Relaxed crystal structures

Sc6Cu2O (P21/c), relaxed in r2SCAN+rVV10:
{"group": "P2_1/c", "cell": {"a": 6.011, "b": 6.19, "c": 10.545, "beta": 124.24}, "sites": [["Sc", "4e", 0.139, 0.0172, 0.2462], ["Sc", "4e", 0.2701, 0.7195, 0.0548], ["Sc", "4e", 0.336, 0.2178, 0.0545], ["Cu", "4e", 0.274, 0.0414, 0.7518], ["O", "2a", 0, 0, 0]]}

KSc2O2N (P-3m1), relaxed in r2SCAN+rVV10:
{"group": "P-3m1", "cell": {"a": 3.191, "c": 8.675}, "sites": [["K", "1b", 0, 0, 0.5], ["N", "1a", 0, 0, 0], ["Sc", "2d", "1/3", "2/3", 0.1504], ["O", "2d", "2/3", "1/3", 0.2747]]}

CsSc2O2N (P-3m1), relaxed in r2SCAN+rVV10:
{"group": "P-3m1", "cell": {"a": 3.266, "c": 9.275}, "sites": [["Cs", "1b", 0, 0, 0.5], ["N", "1a", 0, 0, 0], ["Sc", "2d", "1/3", "2/3", 0.1395], ["O", "2d", "2/3", "1/3", 0.2525]]}

Cs2Sc3O2N2 (P21/m), relaxed in r2SCAN+rVV10:
{"group": "P2_1/m", "cell": {"a": 5.495, "b": 6.335, "c": 31.002, "beta": 84.29}, "sites": [["Sc", "2a", 0, 0, 0], ["Sc", "2e", 0.4997, 0.25, 0.0006], ["N", "4f", 0.3094, -0.0001, 0.0418], ["N", "2e", 0.81, 0.25, 0.042], ["N", "2e", 0.1893, 0.25, 0.9583], ["Sc", "4f", 0.6183, -0.0019, 0.0855], ["Sc", "2e", 0.1203, 0.25, 0.0864], ["Sc", "2e", 0.8813, 0.25, 0.9166], ["O", "4f", -0.0668, -0.0003, 0.1196], ["O", "2e", 0.4362, 0.25, 0.1189], ["O", "2e", 0.5685, 0.25, 0.8822], ["Cs", "2e", 0.6982, 0.25, 0.1874], ["Cs", "2e", 0.8828, 0.25, 0.8109], ["Cs", "2e", 0.3399, 0.25, 0.34], ["Cs", "2e", 0.2206, 0.25, 0.5528]]}

Cs2Sc3O2N2 (P21/m), relaxed in r2SCAN:
{"group": "P2_1/m", "cell": {"a": 5.511, "b": 6.353, "c": 32.254, "beta": 84.16}, "sites": [["Sc", "2a", 0, 0, 0], ["Sc", "2e", 0.4996, 0.25, 0.0006], ["N", "4f", 0.3089, -0.0001, 0.0402], ["N", "2e", 0.8095, 0.25, 0.0404], ["N", "2e", 0.1897, 0.25, 0.9598], ["Sc", "4f", 0.6173, -0.0019, 0.0823], ["Sc", "2e", 0.1192, 0.25, 0.0832], ["Sc", "2e", 0.8823, 0.25, 0.9198], ["O", "4f", -0.0682, -0.0002, 0.1151], ["O", "2e", 0.4351, 0.25, 0.1143], ["O", "2e", 0.5701, 0.25, 0.8867], ["Cs", "2e", 0.6949, 0.25, 0.1807], ["Cs", "2e", 0.8835, 0.25, 0.8179], ["Cs", "2e", 0.3444, 0.25, 0.3395], ["Cs", "2e", 0.2193, 0.25, 0.5525]]}

Cs3Sc6O4N4 (P21/m), relaxed in r2SCAN+rVV10:
{"group": "P2_1/m", "cell": {"a": 5.492, "b": 6.334, "c": 24.788, "beta": 94.02}, "sites": [["Sc", "2a", 0, 0, 0], ["Sc", "2e", 0.5002, 0.25, 0.0007], ["N", "4f", 0.3494, -0.0001, 0.0522], ["N", "2e", 0.8502, 0.25, 0.0524], ["N", "2e", 0.1494, 0.25, 0.9479], ["Sc", "4f", 0.7001, -0.0019, 0.1068], ["Sc", "2e", 0.2029, 0.25, 0.1078], ["Sc", "2e", 0.8016, 0.25, 0.8959], ["O", "4f", 0.0475, -0.0003, 0.1492], ["O", "2e", 0.5499, 0.25, 0.1483], ["O", "2e", 0.4558, 0.25, 0.853], ["Cs", "2e", 0.8773, 0.25, 0.234], ["Cs", "2e", 0.7014, 0.25, 0.7639], ["Cs", "2e", 0.7273, 0.25, 0.4292]]}

CsSc3O2N2 (P21/m), relaxed in r2SCAN+rVV10:
{"group": "P2_1/m", "cell": {"a": 5.497, "b": 6.343, "c": 14.837, "beta": 100.18}, "sites": [["Sc", "2a", 0, 0, 0], ["Sc", "2e", 0.5008, 0.25, 0.0015], ["N", "4f", 0.3751, -0.0001, 0.0886], ["N", "2e", 0.876, 0.25, 0.0892], ["N", "2e", 0.1236, 0.25, 0.9115], ["Sc", "4f", 0.7518, -0.002, 0.1794], ["Sc", "2e", 0.2554, 0.25, 0.1814], ["Sc", "2e", 0.7517, 0.25, 0.8261], ["O", "4f", 0.1213, -0.0003, 0.2534], ["O", "2e", 0.6234, 0.25, 0.2519], ["O", "2e", 0.3836, 0.25, 0.7507], ["Cs", "2e", 0.9915, 0.25, 0.3916], ["Cs", "2e", 0.5927, 0.25, 0.6068]]}

Cs5Sc12O8N8 (P2/m), relaxed in r2SCAN+rVV10:
{"group": "P2/m", "cell": {"a": 5.493, "b": 6.336, "c": 20.993, "beta": 87.6}, "sites": [["Sc", "1a", 0, 0, 0], ["Sc", "1b", 0, 0.5, 0], ["Sc", "2j", 0.5, 0.2476, 0], ["N", "4o", 0.823, 0.2502, 0.0615], ["N", "2m", 0.3239, 0, 0.0616], ["N", "2n", 0.324, 0.5, 0.0615], ["Sc", "4o", 0.146, 0.2519, 0.1258], ["Sc", "2m", 0.6488, 0, 0.127], ["Sc", "2n", 0.6452, 0.5, 0.1225], ["O", "4o", 0.4721, 0.2501, 0.1759], ["O", "2m", 0.975, 0, 0.1748], ["O", "2n", 0.9699, 0.5, 0.1733], ["Cs", "2m", 0.2597, 0, 0.2755], ["Cs", "2n", 0.679, 0.5, 0.278], ["Cs", "1c", 0, 0, 0.5]]}

ScOF (C2/m), relaxed in r2SCAN+rVV10:
{"group": "C2/m", "cell": {"a": 13.079, "b": 3.977, "c": 6.86, "beta": 107.12}, "sites": [["Sc", "4i", 0.2101, 0, 0.3104], ["Sc", "4i", 0.11, 0, 0.7176], ["F", "4i", 0.1187, 0, 0.0163], ["O", "4i", 0.2554, 0, 0.6392], ["F", "4i", 0.057, 0, 0.3803], ["O", "4i", 0.3557, 0, 0.2661]]}

ScOF (Pmmn), relaxed in r2SCAN+rVV10:
{"group": "Pmmn", "origin": 1, "cell": {"a": 3.858, "b": 3.333, "c": 5.356}, "sites": [["Sc", "2b", 0, 0.5, 0.191], ["O", "2a", 0, 0, 0.9395], ["F", "2a", 0, 0, 0.4299]]}

Cs2Sc3O2N2 (P21/m), relaxed in r2SCAN+rVV10:
{"group": "P2_1/m", "cell": {"a": 5.498, "b": 6.336, "c": 59.233, "beta": 89.5}, "sites": [["Sc", "4f", 0.75, -0.0002, 0.1234], ["Sc", "2e", 0.2498, 0.25, 0.1237], ["Sc", "2e", 0.2498, 0.75, 0.123], ["N", "4f", 0.0808, -0.0001, 0.1449], ["N", "2e", 0.5814, 0.25, 0.145], ["N", "2e", 0.5821, 0.75, 0.1449], ["Sc", "4f", 0.4121, -0.0019, 0.1678], ["Sc", "2e", 0.9144, 0.25, 0.1682], ["Sc", "2e", 0.9113, 0.75, 0.1666], ["O", "4f", 0.7444, -0.0003, 0.1855], ["O", "2e", 0.247, 0.25, 0.1851], ["O", "2e", 0.2418, 0.75, 0.1845], ["Cs", "2e", 0.5439, 0.25, 0.2209], ["Cs", "2e", 0.9644, 0.75, 0.2217], ["Cs", "2e", 0.2682, 0.25, 0.3017], ["Cs", "2e", 0.7623, 0.75, 0.3585], ["Cs", "2e", 0.2573, 0.25, 0.4146], ["Cs", "2e", 0.7524, 0.75, 0.4715], ["N", "4f", 0.4191, 0, 0.1013], ["N", "2e", 0.9178, 0.25, 0.1014], ["N", "2e", 0.9184, 0.75, 0.1012], ["Sc", "4f", 0.0879, 0.002, 0.0789], ["Sc", "2e", 0.5851, 0.75, 0.0785], ["Sc", "2e", 0.5884, 0.25, 0.0803], ["O", "4f", 0.7554, 0.0003, 0.0607], ["O", "2e", 0.2526, 0.75, 0.0611], ["O", "2e", 0.2582, 0.25, 0.0617], ["Cs", "2e", 0.9542, 0.75, 0.0266], ["Cs", "2e", 0.5393, 0.25, 0.0262]]}

Cs2Sc3O2N2 (P-3m1), relaxed in r2SCAN+rVV10:
{"group": "P-3m1", "cell": {"a": 6.347, "c": 32.054}, "sites": [["Sc", "1a", 0, 0, 0], ["Sc", "3e", 0.5, 0, 0], ["N", "6i", 0.167, 0.833, 0.0402], ["N", "2d", "2/3", "1/3", 0.0403], ["Sc", "6i", 0.8351, 0.1649, 0.0827], ["Sc", "2d", "1/3", "2/3", 0.0798], ["O", "2c", 0, 0, 0.1136], ["O", "6i", 0.4996, 0.5004, 0.1147], ["Cs", "2d", "2/3", "1/3", 0.1801], ["Cs", "2d", "1/3", "2/3", 0.1811], ["Cs", "2c", 0, 0, 0.3188], ["Cs", "2d", "1/3", "2/3", 0.4388]]}
